Relaxed surfaces of Y2O3 (R-3c)

Miller indices refer to the conventional cell with roughly a = 5.8 Å, c = 15.1 Å. A slab's termination, or an adsorbate's site, needn't be the most stable one. Unless it was free, the lattice is the bulk crystal's, which may come from another functional.

A (01-12) slab (18 O and 12 Y atoms), relaxed in r2SCAN:
30
Lattice="5.7839 0 0 0 6.0341 0 0 0 26.0865" pbc="T T F"
O 1.988 0.846 7.771
O 0.904 3.863 7.771
Y 0.123 1.834 8.041
Y 2.769 4.851 8.041
O 4.583 0.154 8.803
O 4.093 3.171 8.803
Y 2.934 1.514 9.732
Y 5.742 4.531 9.732
O 0.817 2.252 10.099
O 2.075 5.269 10.099
O 3.745 1.17 11.807
O 4.931 4.187 11.807
Y 5.782 2.028 12.149
Y 2.894 5.045 12.149
O 1.201 0.367 13.043
O 1.691 3.385 13.043
Y 2.894 1.724 13.938
Y 5.782 4.741 13.938
O 4.931 2.582 14.279
O 3.745 5.599 14.279
O 2.075 1.5 15.988
O 0.817 4.517 15.988
Y 5.742 2.238 16.354
Y 2.934 5.255 16.354
O 4.583 0.581 17.283
O 4.093 3.598 17.283
Y 2.769 1.918 18.046
Y 0.123 4.935 18.046
O 0.904 2.906 18.316
O 1.988 5.923 18.316

A (10-14) slab (48 O and 32 Y atoms), relaxed in r2SCAN:
80
Lattice="10.1646 0 0 3.5821 9.5124 0 0 0 27.3475" pbc="T T F"
O 2.178 3.031 8.086
O 2.537 6.361 8.214
O 5.921 5.031 8.54
O 9.519 7.093 8.489
O 9.454 0.425 8.619
O 3.919 1.111 8.604
Y 1.628 1.061 8.888
Y 4.466 3.199 8.917
Y 11.704 8.098 8.914
Y 11.567 4.636 9.134
Y 8.025 5.584 9.075
Y 4.472 6.547 9.354
Y 8.251 8.832 9.419
Y 8.106 1.871 9.505
O 9.194 3.832 9.512
O 5.857 8.383 9.58
O 6.715 0.1 9.814
O 3.393 4.609 10.093
O 6.111 2.774 10.552
O 1.342 2.2 10.707
O 12.934 7.557 10.725
O 8.027 6.902 10.778
O 10.988 5.198 11.439
O 4.191 0.235 11.552
O 8.568 1.46 11.565
O 5.167 6.1 11.559
Y 9.884 3.273 11.924
Y 6.351 7.91 11.927
Y 6.28 0.86 11.951
Y 2.957 5.589 12.075
Y 6.081 4.209 12.312
Y 2.729 1.785 12.373
Y 9.509 6.603 12.395
Y 13.005 9.028 12.383
O 3.854 3.68 12.831
O 8.273 4.614 12.762
O 10.701 8.488 12.821
O 4.975 9.427 12.827
O 7.721 7.362 13.642
O 6.208 2.249 13.68
O 11.121 2.709 13.667
O 3.025 7.108 13.706
O 3.311 1.277 14.516
O 5.772 5.043 14.52
O 10.21 5.982 14.526
O 9.056 0.343 14.586
Y 1.083 0.749 15.035
Y 4.435 3.172 14.974
Y 7.906 5.441 14.965
Y 11.402 7.867 14.953
Y 7.789 8.881 15.273
Y 7.445 1.684 15.424
Y 11.049 4.098 15.396
Y 4.396 6.56 15.42
O 8.76 3.498 15.782
O 2.974 4.722 15.796
O 5.579 8.37 15.789
O 9.923 9.272 15.909
O 5.822 2.757 16.641
O 7.977 6.913 16.623
O 12.884 7.567 16.57
O 1.054 2.184 16.796
O 3.771 0.348 17.255
O 10.614 4.857 17.533
O 8.135 1.125 17.836
Y 9.223 3.087 17.842
O 4.889 6.087 17.768
Y 2.495 5.638 17.928
Y 6.274 7.923 17.994
Y 5.762 0.322 18.213
Y 12.886 8.886 18.273
Y 2.698 1.758 18.431
Y 9.206 6.372 18.433
Y 5.537 3.897 18.46
O 3.245 3.846 18.744
O 7.875 4.532 18.729
O 4.825 9.439 18.808
O 11.392 7.377 18.859
O 8.209 8.109 19.133
O 4.987 1.926 19.261

A (0001) slab (18 O and 12 Y atoms), relaxed in r2SCAN:
30
Lattice="5.7839 0 0 -2.892 5.009 0 0 0 29.6258" pbc="T T F"
Y 0 0 7.98
O 3.805 0.092 8.551
O 1.069 1.668 8.551
O 3.802 3.249 8.551
Y 0 3.339 9.501
Y 2.892 1.67 9.971
O -0.887 1.857 11.045
O 1.727 3.313 11.045
O -0.841 4.849 11.045
Y 0 0 11.952
Y 0 3.339 12.695
O 0.825 1.472 13.576
O -2.029 3.559 13.576
O 1.205 4.987 13.576
Y 2.892 1.67 14.405
Y 0 0 15.22
O 2.067 0.198 16.05
O 4.579 1.692 16.05
O 2.029 3.12 16.05
Y 0 3.339 16.931
Y 2.892 1.67 17.674
O 0.841 1.83 18.581
O -1.727 3.366 18.581
O 0.887 4.822 18.581
Y 0 0 19.655
Y 0 3.339 20.125
O 1.823 0.001 21.075
O 4.871 1.578 21.075
O 1.982 3.43 21.075
Y 2.892 1.67 21.646

A (11-20) slab (24 O and 16 Y atoms), relaxed in r2SCAN:
40
Lattice="6.0341 0 0 0.49 8.3441 0 0 0 26.3738" pbc="T T F"
O 3.385 6.258 7.851
O 0.927 0.896 8.185
O 5.352 3.276 8.185
Y 4.887 1.218 8.881
Y 1.392 2.954 8.881
Y 4.917 5.309 8.884
Y 1.852 7.207 8.884
O 1.163 5.066 9.64
O 5.606 7.45 9.64
O 3.14 2.086 10.043
O 0.122 2.086 10.59
O 4.175 5.037 10.929
O 2.594 7.479 10.929
Y 2.002 5.361 11.721
Y 4.767 7.155 11.721
Y 1.802 1.172 11.754
Y 4.477 3 11.754
O 3.966 0.861 12.579
O 2.313 3.311 12.579
O 0.367 6.258 12.943
O 3.385 6.258 13.43
O 0.949 0.861 13.795
O 5.33 3.311 13.795
Y 4.819 1.172 14.62
Y 1.46 3 14.62
Y 5.02 5.361 14.653
Y 1.75 7.155 14.653
O 1.158 5.037 15.445
O 5.611 7.479 15.445
O 3.14 2.086 15.784
O 0.122 2.086 16.331
O 4.18 5.066 16.734
O 2.589 7.45 16.734
Y 1.87 1.218 17.493
Y 4.409 2.954 17.493
Y 1.9 5.309 17.49
Y 4.869 7.207 17.49
O 3.944 0.896 18.189
O 2.335 3.276 18.189
O 0.367 6.258 18.523
